Relaxed surfaces of RhCrO3 (R-3)

Miller indices refer to the conventional cell with roughly a = 5.0 Å, c = 13.7 Å. A slab's termination, or an adsorbate's site, needn't be the most stable one. Unless it was free, the lattice is the bulk crystal's, which may come from another functional.

A (01-12) slab with O added as an adsorbate (4 Cr, 13 O and 4 Rh atoms, net moment 2 μB), relaxed in RPBE with the first 10 atoms held:
21
Lattice="5.1238 0 0 0 5.5189 0 0 0 20.431" pbc="T T F"
O 1.785 0.915 6.018
O 0.795 3.566 5.984
Rh 2.518 4.555 6.389
Cr 0.181 1.76 6.467
O 3.578 2.881 7.031
O 4.159 0.231 7.053
Cr 2.603 1.365 7.795
Rh 0.005 4.063 7.787
O 0.847 2.192 8.227
O 1.787 5.02 8.271
O 3.351 1.282 9.648
O 4.312 4.094 9.671
Cr 2.606 4.901 10.109
Rh 5.116 2.271 10.157
O 0.985 0.515 10.897
O 1.545 3.414 10.922
Rh 2.618 1.738 11.541
O 3.448 5.363 11.841
O 4.346 2.76 11.933
Cr 5.109 4.572 11.872
O 0.519 4.768 13.332

A (01-12) slab with CO added as an adsorbate (1 C, 4 Cr, 13 O and 4 Rh atoms), relaxed in RPBE with the first 10 atoms held:
22
Lattice="5.1238 0 0 0 5.5189 0 0 0 20.431" pbc="T T F"
O 1.785 0.915 6.018
O 0.795 3.566 5.984
Rh 2.518 4.555 6.389
Cr 0.181 1.76 6.467
O 3.578 2.881 7.031
O 4.159 0.231 7.053
Cr 2.603 1.365 7.795
Rh 0.005 4.063 7.787
O 0.847 2.192 8.227
O 1.787 5.02 8.271
O 3.298 1.287 9.676
O 4.282 4.105 9.703
Rh 5.109 2.223 10.145
Cr 2.544 4.965 10.128
O 0.973 0.558 10.896
O 1.548 3.424 10.895
Cr 4.969 4.535 11.449
Rh 2.583 1.759 11.683
O 4.367 2.713 11.948
O 3.342 5.363 11.915
C 2.06 1.985 13.428
O 1.755 2.111 14.536

A (01-12) slab (4 Cr, 12 O and 4 Rh atoms), relaxed in RPBE with the first 10 atoms held:
20
Lattice="5.1238 0 0 0 5.5189 0 0 0 20.431" pbc="T T F"
O 1.785 0.915 6.018
O 0.795 3.566 5.984
Rh 2.518 4.555 6.389
Cr 0.181 1.76 6.467
O 3.578 2.881 7.031
O 4.159 0.231 7.053
Cr 2.603 1.365 7.795
Rh 0.005 4.063 7.787
O 0.847 2.192 8.227
O 1.787 5.02 8.271
O 3.334 1.26 9.658
O 4.276 4.085 9.704
Rh 5.117 2.214 10.143
Cr 2.519 4.912 10.133
O 0.963 0.528 10.878
O 1.544 3.398 10.903
Rh 2.603 1.72 11.542
Cr 4.943 4.515 11.463
O 4.327 2.711 11.948
O 3.339 5.363 11.911
